Relaxed structures: Pbam PbZrO3(100) on F-43m InSb(110)

1 cell of PbZrO3(100) on 3 of InSb(110), with [001] along [1-1-2]; the film is strained by −2.4% and −4.2% in the plane and +3.2% along its normal. The learned potential PET-MAD placed the film on the substrate, for up to three pairs of terminations. DFT then relaxed up to 6 Å on each side of the interface, with the rest of the substrate held and the rest of the film rigid, and the same atoms of each slab alone.

The interface (30 In, 84 O, 28 Pb, 30 Sb and 28 Zr atoms), relaxed in r2SCAN+rVV10:
200
Lattice="4.6157 6.5275 0 -9.2313 6.5275 0 0 0 60.48" pbc="T T F"
Sb -4.616 5.098 7.719
Sb 0 5.098 7.719
Sb -4.616 11.625 7.719
In -2.311 3.734 8.536
In 2.305 3.734 8.536
In -2.311 10.262 8.536
In -4.609 6.472 10.22
In 0.006 6.472 10.22
In -4.609 13 10.22
Sb -6.917 8.11 10.314
Sb -2.302 8.11 10.314
Sb 2.314 8.11 10.314
In -2.308 3.264 12.589
In 2.308 3.264 12.589
Sb -4.616 4.896 12.589
Sb 0 4.896 12.589
In -2.308 9.791 12.589
Sb -4.616 11.423 12.589
In 0 0 14.896
Sb -2.308 1.632 14.896
In -4.616 6.527 14.896
In 0 6.527 14.896
Sb -6.924 8.159 14.896
Sb -2.308 8.159 14.896
In -2.308 3.264 17.204
In 2.308 3.264 17.204
Sb -4.616 4.896 17.204
Sb 0 4.896 17.204
In -2.308 9.791 17.204
Sb -4.616 11.423 17.204
In 0 0 19.512
Sb -2.308 1.632 19.512
In -4.616 6.527 19.512
In 0 6.527 19.512
Sb -6.924 8.159 19.512
Sb -2.308 8.159 19.512
In -2.308 3.264 21.82
In 2.308 3.264 21.82
Sb -4.616 4.896 21.82
Sb 0 4.896 21.82
In -2.308 9.791 21.82
Sb -4.616 11.423 21.82
In 0 0 24.128
Sb -2.308 1.632 24.128
In -4.616 6.527 24.128
In 0 6.527 24.128
Sb -6.924 8.159 24.128
Sb -2.308 8.159 24.128
Sb -4.649 11.291 26.335
Sb -0.037 4.842 26.408
Sb -4.63 4.869 26.418
In -2.342 3.202 26.468
In -6.992 9.683 26.536
In -2.31 9.727 26.481
In 0.07 0.31 28.17
In -4.623 6.971 28.29
In -0.141 6.752 28.453
Sb -2.235 1.704 28.83
Sb -6.961 8.329 29.044
Sb -2.341 8.473 28.992
O -0.495 6.194 30.559
Pb -5.656 5.005 30.938
O -3.653 3.584 31.037
Zr -1.874 4.708 31.314
Zr 0.446 8.063 31.349
Pb 1.966 4.473 31.555
O -0.678 3.641 32.282
O 1.842 7.287 32.329
O -5.429 6.598 32.444
O -2.438 10.834 32.428
O -2.654 5.701 32.747
O -0.734 8.489 32.792
O -7.244 9.094 32.83
O -5.462 11.635 32.798
Pb -7.523 6.429 33.562
O 1.209 5.027 33.778
Zr -4.154 6.43 34.002
Zr -1.905 9.683 34.015
O -0.498 1.347 34.128
Zr 0.444 3.097 34.117
Zr 2.8 6.389 34.097
O -3.369 8.288 34.148
Pb -5.423 9.733 34.167
Pb -2.947 3.067 34.328
O -4.921 4.491 34.41
Pb -0.656 6.378 34.447
O -0.982 3.988 35.361
O -5.674 7.003 35.442
O 1.475 7.441 35.361
O -2.923 10.87 35.476
O 1.652 2.675 35.73
O 3.582 5.391 35.722
O -3.028 5.973 35.767
O -1.072 8.729 35.758
O -3.284 3.321 36.744
Pb -5.349 4.793 36.691
O -0.427 6.196 36.923
Pb -2.943 7.988 36.976
Zr -6.515 8.056 37.04
Zr -4.209 11.319 37.042
Zr -1.899 4.793 37.156
Zr 0.408 8.054 37.153
O -5.044 9.461 37.28
Pb -0.784 1.552 37.351
Pb 1.598 4.771 37.392
O -7.951 6.622 37.417
O -0.805 3.694 38.467
O 1.809 7.377 38.461
O 1.783 2.626 38.622
O 3.671 5.305 38.617
O -2.932 5.761 38.618
O -0.847 8.699 38.619
O -5.584 7.082 38.764
O -2.974 10.769 38.763
O -0.444 1.311 39.816
Pb -5.376 9.696 39.841
O 1.264 5.002 39.948
Pb -7.609 6.389 39.875
Zr -4.192 6.407 40.079
Zr -1.884 9.669 40.077
Zr 0.427 3.146 40.188
Zr 2.733 6.408 40.19
O -3.352 8.263 40.314
Pb -2.996 3.124 40.389
Pb -0.765 6.429 40.423
O -5.058 4.572 40.455
O -0.969 3.824 41.501
O 1.637 7.504 41.503
O -2.831 5.895 41.648
O 1.681 2.501 41.656
O 3.762 5.436 41.654
O -0.947 8.57 41.654
O -5.424 6.957 41.799
O -2.813 10.639 41.804
O -3.334 3.359 42.848
Pb -5.403 4.811 42.913
Pb -3.019 8.034 42.874
O -0.427 6.196 42.994
Zr -6.515 8.056 43.112
Zr -4.209 11.319 43.114
Zr -1.899 4.793 43.227
Zr 0.408 8.054 43.224
Pb -0.784 1.552 43.423
O -5.044 9.461 43.352
Pb 1.598 4.771 43.464
O -7.951 6.622 43.488
O -0.805 3.694 44.538
O 1.809 7.377 44.532
O 1.783 2.626 44.694
O 3.671 5.305 44.689
O -2.932 5.761 44.69
O -0.847 8.699 44.691
O -5.584 7.082 44.836
O -2.974 10.769 44.834
O -0.444 1.311 45.888
Pb -7.609 6.389 45.946
Pb -5.376 9.696 45.912
O 1.264 5.002 46.019
Zr -1.884 9.669 46.148
Zr -4.192 6.407 46.15
Zr 0.427 3.146 46.26
Zr 2.733 6.408 46.262
O -3.352 8.263 46.385
Pb -2.996 3.124 46.461
O -5.058 4.572 46.527
Pb -0.765 6.429 46.494
O 1.683 2.4 47.648
O -2.745 5.831 47.625
O -0.862 8.497 47.628
O -0.913 3.715 47.697
O 3.851 5.472 47.651
O 1.745 7.482 47.693
O -5.284 6.934 47.922
O -2.745 10.52 47.925
O -3.425 3.419 48.793
Pb -3.18 8.148 48.856
O -5.053 9.464 48.875
Pb -5.463 4.858 48.979
O -0.468 6.223 49.232
Zr -6.538 8.063 49.206
Zr -4.225 11.334 49.208
Pb 1.661 4.722 49.302
Zr -1.912 4.795 49.267
Zr 0.399 8.06 49.261
Pb -0.751 1.538 49.483
O -7.654 6.409 49.459
O 1.838 2.819 50.574
O -1.115 3.487 50.631
O 3.512 5.169 50.578
O 1.901 7.735 50.624
O -3.074 5.468 50.877
O -0.608 8.93 50.887
O -3.313 10.333 50.948
O -5.3 7.545 50.959
Pb -5.691 9.906 51.922
Pb -2.774 2.944 51.981
Zr -4.211 6.455 52.102
Zr -1.931 9.674 52.102
O -5.387 4.804 52.689
O -3.008 8.016 52.786

The strained slab of Pbam PbZrO3(100) alone (84 O, 28 Pb and 28 Zr atoms), relaxed in r2SCAN+rVV10:
140
Lattice="4.6157 6.5275 0 -9.2313 6.5275 0 0 0 35.84" pbc="T T F"
O -0.808 6.42 6.788
O -3.033 3.099 6.868
Zr -1.879 4.759 7.461
Zr 0.4 7.987 7.461
Pb -5.627 4.92 7.625
Pb 1.855 4.529 7.696
O -0.497 4.099 8.613
O 1.479 6.906 8.617
O -3.18 5.467 8.716
O -0.707 8.987 8.706
O -5.694 6.676 8.946
O 1.912 2.723 9.032
O 3.577 5.087 9.027
O -2.688 10.942 8.953
O -0.824 1.536 10.145
Pb -7.631 6.356 10.12
O -3.365 8.228 10.246
Zr -4.195 6.397 10.313
Zr -1.917 9.623 10.316
Pb -5.461 9.715 10.306
Zr 0.413 3.098 10.379
Zr 2.731 6.377 10.376
Pb -2.957 3.044 10.543
O 1.227 4.981 10.64
O -4.977 4.472 10.745
Pb -0.623 6.289 10.713
O -1.094 3.978 11.611
O 1.403 7.501 11.613
O -5.637 6.964 11.8
O -2.929 10.787 11.805
O 1.535 2.488 11.97
O 3.682 5.521 11.967
O -3.022 5.982 12.022
O -1.131 8.65 12.019
Pb -5.374 4.755 13.022
O -3.348 3.321 13.057
O -0.456 6.17 13.193
Zr -6.544 8.03 13.31
Pb -2.979 7.957 13.301
Zr -4.238 11.293 13.312
Zr -1.928 4.767 13.426
Zr 0.379 8.028 13.423
Pb -0.813 1.526 13.621
O -5.073 9.435 13.55
Pb 1.569 4.745 13.662
O -7.98 6.596 13.687
O -0.834 3.668 14.737
O 1.78 7.351 14.731
O 1.754 2.6 14.892
O 3.642 5.279 14.887
O -2.961 5.736 14.888
O -0.876 8.673 14.89
O -5.613 7.056 15.034
O -3.003 10.742 15.033
O -0.473 1.285 16.086
Pb -7.638 6.363 16.145
Pb -5.405 9.67 16.111
O 1.235 4.976 16.218
Zr -4.22 6.381 16.349
Zr -1.912 9.643 16.347
Zr 0.398 3.12 16.459
Zr 2.704 6.382 16.46
O -3.381 8.237 16.584
Pb -3.025 3.098 16.659
O -5.087 4.546 16.726
Pb -0.794 6.403 16.693
O -0.998 3.798 17.771
O 1.608 7.478 17.773
O 1.652 2.475 17.926
O 3.733 5.41 17.924
O -2.86 5.869 17.918
O -0.976 8.544 17.924
O -5.453 6.931 18.069
O -2.842 10.614 18.074
O -3.363 3.333 19.118
Pb -3.048 8.008 19.144
Pb -5.432 4.785 19.183
O -0.456 6.17 19.264
Zr -6.544 8.03 19.382
Zr -4.238 11.293 19.384
Zr -1.928 4.767 19.497
Zr 0.379 8.028 19.494
O -5.073 9.435 19.622
Pb -0.813 1.526 19.693
Pb 1.569 4.745 19.734
O -7.98 6.596 19.758
O -0.834 3.668 20.808
O 1.78 7.351 20.802
O 1.754 2.6 20.964
O 3.642 5.279 20.959
O -2.961 5.736 20.96
O -0.876 8.673 20.961
O -5.613 7.056 21.106
O -3.003 10.742 21.104
O -0.473 1.285 22.158
Pb -7.638 6.363 22.216
Pb -5.405 9.67 22.182
O 1.235 4.976 22.289
Zr -4.22 6.381 22.42
Zr -1.912 9.643 22.419
Zr 0.398 3.12 22.53
Zr 2.704 6.382 22.532
Pb -3.025 3.098 22.731
O -3.381 8.237 22.655
O -5.087 4.546 22.797
Pb -0.794 6.403 22.764
O 1.654 2.374 23.918
O 3.822 5.446 23.922
O -2.774 5.805 23.895
O -0.891 8.471 23.898
O -0.942 3.689 23.968
O 1.716 7.456 23.963
O -5.313 6.908 24.192
O -2.774 10.494 24.195
O -3.454 3.393 25.063
Pb -3.209 8.122 25.126
O -5.082 9.438 25.145
Pb -5.492 4.832 25.249
Zr -1.941 4.769 25.537
O -0.497 6.197 25.502
Zr -6.567 8.037 25.476
Zr 0.37 8.034 25.532
Zr -4.254 11.308 25.478
Pb 1.632 4.696 25.572
O -7.683 6.383 25.729
Pb -0.779 1.512 25.754
O 1.809 2.793 26.844
O 3.483 5.143 26.848
O -1.143 3.461 26.901
O 1.872 7.709 26.894
O -3.103 5.442 27.147
O -5.329 7.519 27.229
O -0.637 8.904 27.158
O -3.342 10.307 27.218
Pb -5.72 9.88 28.192
Pb -2.803 2.918 28.251
Zr -4.24 6.429 28.372
Zr -1.96 9.648 28.372
O -5.415 4.778 28.959
O -3.037 7.99 29.056

The interface (30 In, 84 O, 28 Pb, 30 Sb and 28 Zr atoms), relaxed in r2SCAN+rVV10:
200
Lattice="4.6157 6.5275 0 -9.2313 6.5275 0 0 0 60.48" pbc="T T F"
Sb -4.616 5.098 7.521
Sb 0 5.098 7.521
Sb -4.616 11.625 7.521
In -2.311 3.734 8.338
In 2.305 3.734 8.338
In -2.311 10.262 8.338
In -4.609 6.472 10.022
In 0.006 6.472 10.022
In -4.609 13 10.022
Sb -6.917 8.11 10.116
Sb -2.302 8.11 10.116
Sb 2.314 8.11 10.116
In -2.308 3.264 12.39
In 2.308 3.264 12.39
Sb -4.616 4.896 12.39
Sb 0 4.896 12.39
In -2.308 9.791 12.39
Sb -4.616 11.423 12.39
In 0 0 14.698
Sb -2.308 1.632 14.698
In -4.616 6.527 14.698
In 0 6.527 14.698
Sb -6.924 8.159 14.698
Sb -2.308 8.159 14.698
In -2.308 3.264 17.006
In 2.308 3.264 17.006
Sb -4.616 4.896 17.006
Sb 0 4.896 17.006
In -2.308 9.791 17.006
Sb -4.616 11.423 17.006
In 0 0 19.314
Sb -2.308 1.632 19.314
In -4.616 6.527 19.314
In 0 6.527 19.314
Sb -6.924 8.159 19.314
Sb -2.308 8.159 19.314
In -2.308 3.264 21.621
In 2.308 3.264 21.621
Sb -4.616 4.896 21.621
Sb 0 4.896 21.621
In -2.308 9.791 21.621
Sb -4.616 11.423 21.621
In 0 0 23.929
Sb -2.308 1.632 23.929
In -4.616 6.527 23.929
In 0 6.527 23.929
Sb -6.924 8.159 23.929
Sb -2.308 8.159 23.929
In -2.329 3.265 26.19
Sb -4.66 4.82 26.17
Sb 0.012 4.838 26.201
In -2.387 9.723 26.309
In -6.862 9.784 26.253
Sb -4.605 11.47 26.299
In -4.46 6.867 28.039
In 0.004 6.943 28.029
In 0.095 0.362 28.398
Sb -2.289 1.85 28.569
Sb -6.744 8.319 28.636
Sb -2.259 8.386 28.837
O -0.101 0.399 30.57
O 1.758 4.216 30.915
Zr 0.869 2.388 31.277
Zr 3.013 5.737 31.447
Pb -3.053 2.924 31.632
Pb -0.624 5.843 31.601
O -0.806 3.046 31.965
O 1.775 6.983 32.239
Pb -3.151 8.038 32.415
O -2.525 5.086 32.603
O -0.891 7.809 32.791
O -2.605 10.212 32.842
O -5.377 6.247 32.862
O -7.487 8.44 32.887
O -5.377 11.537 32.999
O -0.083 5.46 33.822
Pb -5.287 4.305 33.851
O -2.887 2.59 33.968
Zr -6.191 7.408 34.183
O -4.632 8.759 34.212
Zr -1.725 4.279 34.336
Zr 0.526 7.448 34.279
Zr -3.938 10.71 34.257
Pb -0.584 0.975 34.448
Pb 1.824 4.145 34.613
O -7.812 6.097 34.629
O 2.002 6.568 35.444
O -0.411 3.168 35.468
O -5.349 6.291 35.814
O -2.569 10.236 35.822
O -2.592 5.131 35.851
O -0.499 8.016 35.87
O -7.073 8.48 35.918
O -5.231 11.1 35.92
O -0.339 0.792 36.864
Pb -7.387 5.821 36.953
O 1.491 4.397 37.088
Zr -3.958 5.804 37.206
Pb -5.198 9.111 37.185
Zr -1.651 9.066 37.208
Zr 0.659 2.541 37.321
Zr 2.964 5.803 37.318
O -3.124 7.659 37.446
Pb -2.769 2.511 37.517
O -4.831 3.972 37.582
Pb -0.528 5.83 37.557
O -0.742 3.206 38.632
O 1.859 6.898 38.626
O -2.612 5.29 38.787
O -0.716 7.963 38.783
O -7.316 8.417 38.783
O -5.241 11.362 38.785
O -5.187 6.357 38.929
O -2.581 10.047 38.928
O -3.11 2.752 39.982
Pb -5.165 4.216 40.04
Pb -2.792 7.425 40.006
O -0.199 5.592 40.113
Zr -6.287 7.445 40.244
Zr -3.981 10.708 40.242
Zr -1.67 4.185 40.354
Zr 0.637 7.446 40.355
O -4.817 8.855 40.479
Pb -0.55 0.95 40.555
Pb 1.822 4.156 40.588
O -7.729 6.016 40.621
O -0.566 3.095 41.666
O 2.035 6.778 41.668
O -2.696 5.152 41.821
O -0.623 8.093 41.819
O -7.223 8.556 41.814
O -5.33 11.225 41.82
O -5.358 6.467 41.964
O -2.756 10.156 41.969
O -0.216 0.71 43.013
Pb -5.144 9.093 43.039
Pb -7.388 5.771 43.078
O 1.491 4.397 43.159
Zr -3.958 5.804 43.277
Zr -1.651 9.066 43.279
Zr 0.659 2.541 43.392
Zr 2.964 5.803 43.389
O -3.124 7.659 43.517
Pb -2.769 2.511 43.588
Pb -0.528 5.83 43.629
O -4.831 3.972 43.654
O -0.742 3.206 44.704
O 1.859 6.898 44.698
O -2.612 5.29 44.859
O -0.716 7.963 44.854
O -7.316 8.417 44.855
O -5.241 11.362 44.856
O -5.187 6.357 45.001
O -2.581 10.047 45
O -3.11 2.752 46.053
Pb -5.165 4.216 46.112
Pb -2.792 7.425 46.077
O -0.199 5.592 46.184
Zr -6.287 7.445 46.316
Zr -3.981 10.708 46.314
Zr -1.67 4.185 46.425
Zr 0.637 7.446 46.427
Pb -0.55 0.95 46.626
O -4.817 8.855 46.551
Pb 1.822 4.156 46.659
O -7.729 6.016 46.692
O -0.626 3.066 47.727
O 2.042 6.837 47.726
O -7.258 8.565 47.821
O -5.362 11.25 47.82
O -2.717 5.19 47.883
O -0.664 8.098 47.879
O -5.352 6.533 48.088
O -2.816 10.131 48.094
O -0.209 0.702 49.026
Pb -5.185 9.123 49.03
Pb -7.4 5.786 49.104
O 1.502 4.387 49.162
Zr -3.892 5.809 49.358
Zr -1.637 8.995 49.354
Zr 0.597 2.561 49.457
Zr 2.92 5.852 49.454
O -3.224 7.728 49.696
Pb -2.71 2.469 49.82
O -5.019 4.1 49.786
Pb -0.423 5.738 50.038
O -0.778 3.283 50.644
O 1.792 6.91 50.647
O -7.345 8.306 50.85
O -5.142 11.42 50.846
O -2.706 5.375 51.003
O -0.834 8.036 51.006
O -5.196 6.386 51.336
O -2.623 10.034 51.339
Pb -5.084 4.133 52.036
Pb -2.695 7.353 52.081
Zr -6.423 7.521 52.312
Zr -4.101 10.815 52.315
O -5.157 9.091 52.895
O -7.597 5.921 52.985

The strained slab of Pbam PbZrO3(100) alone (84 O, 28 Pb and 28 Zr atoms), relaxed in r2SCAN+rVV10:
140
Lattice="4.6157 6.5275 0 -9.2313 6.5275 0 0 0 35.84" pbc="T T F"
O -0.31 0.749 6.81
O 1.904 4.101 6.806
Zr 0.85 2.393 7.4
Zr 3.05 5.734 7.454
Pb -2.766 2.823 7.655
Pb -0.652 5.869 7.692
O -0.634 3.244 8.306
O 1.688 6.807 8.306
Pb -3.152 8.134 8.415
O -2.618 4.971 8.65
O -5.334 6.285 8.906
O -0.929 7.835 8.858
O -2.558 10.268 8.873
O -7.411 8.443 8.958
O -5.326 11.518 9.002
Pb -5.19 4.346 9.835
O -2.861 2.528 9.896
O -0.167 5.513 9.957
Zr -6.144 7.428 10.25
O -4.553 8.76 10.224
Zr 0.514 7.453 10.335
Zr -3.893 10.736 10.3
Zr -1.712 4.249 10.381
Pb -0.559 0.949 10.515
Pb 1.839 4.168 10.656
O -7.768 6.107 10.693
O -0.433 3.128 11.543
O 2.005 6.603 11.518
O -2.622 5.068 11.901
O -5.33 6.325 11.886
O -0.472 8.052 11.932
O -7.043 8.538 11.947
O -2.603 10.236 11.913
O -5.253 11.112 11.926
O -0.288 0.769 12.934
Pb -7.356 5.818 13.024
O 1.506 4.402 13.143
Pb -5.168 9.133 13.23
Zr -3.942 5.81 13.261
Zr -1.635 9.071 13.262
Zr 0.674 2.546 13.376
Zr 2.98 5.808 13.373
O -3.108 7.664 13.5
Pb -2.753 2.517 13.571
O -4.815 3.977 13.637
Pb -0.512 5.835 13.612
O -0.727 3.212 14.687
O 1.874 6.903 14.681
O -2.597 5.295 14.842
O -0.7 7.968 14.837
O -7.3 8.423 14.838
O -5.225 11.368 14.839
O -5.171 6.362 14.984
O -2.565 10.052 14.983
O -3.094 2.757 16.036
Pb -5.149 4.222 16.095
Pb -2.776 7.43 16.061
O -0.184 5.598 16.168
Zr -6.271 7.45 16.299
Zr -3.966 10.713 16.297
Zr -1.655 4.19 16.409
Zr 0.652 7.451 16.41
O -4.801 8.861 16.534
Pb -0.534 0.955 16.609
Pb 1.838 4.161 16.643
O -7.713 6.021 16.675
O -0.55 3.1 17.721
O 2.051 6.783 17.723
O -2.681 5.157 17.876
O -0.607 8.098 17.874
O -7.208 8.562 17.868
O -5.314 11.23 17.874
O -5.342 6.472 18.019
O -2.741 10.161 18.024
O -0.2 0.716 19.068
Pb -7.373 5.776 19.133
Pb -5.128 9.098 19.094
O 1.506 4.402 19.214
Zr -3.942 5.81 19.332
Zr -1.635 9.071 19.334
Zr 0.674 2.546 19.447
Zr 2.98 5.808 19.444
Pb -2.753 2.517 19.643
O -3.108 7.664 19.572
O -4.815 3.977 19.708
Pb -0.512 5.835 19.683
O -0.727 3.212 20.758
O 1.874 6.903 20.752
O -2.597 5.295 20.914
O -0.7 7.968 20.909
O -7.3 8.423 20.91
O -5.225 11.368 20.911
O -5.171 6.362 21.055
O -2.565 10.052 21.054
O -3.094 2.757 22.108
Pb -2.776 7.43 22.132
Pb -5.149 4.222 22.166
O -0.184 5.598 22.239
Zr -6.271 7.45 22.37
Zr -3.966 10.713 22.368
Zr -1.655 4.19 22.48
Zr 0.652 7.451 22.482
O -4.801 8.861 22.605
Pb -0.534 0.955 22.681
Pb 1.838 4.161 22.714
O -7.713 6.021 22.747
O -0.61 3.071 23.782
O 2.057 6.842 23.781
O -2.701 5.196 23.938
O -0.648 8.103 23.934
O -7.243 8.571 23.875
O -5.346 11.255 23.875
O -5.337 6.538 24.143
O -2.8 10.137 24.149
O -0.193 0.708 25.081
Pb -5.169 9.128 25.084
O 1.517 4.393 25.217
Pb -7.385 5.792 25.159
Zr -3.876 5.814 25.412
Zr -1.621 9.001 25.408
Zr 0.612 2.566 25.512
Zr 2.936 5.858 25.509
O -5.003 4.106 25.84
O -3.208 7.733 25.751
Pb -2.694 2.475 25.875
Pb -0.407 5.744 26.093
O -0.762 3.288 26.699
O 1.807 6.915 26.702
O -7.329 8.311 26.904
O -5.127 11.425 26.901
O -2.69 5.38 27.057
O -0.819 8.041 27.061
O -5.181 6.391 27.39
O -2.607 10.039 27.394
Pb -5.069 4.138 28.091
Pb -2.68 7.358 28.136
Zr -6.407 7.526 28.367
Zr -4.085 10.821 28.369
O -5.142 9.096 28.95
O -7.582 5.926 29.04
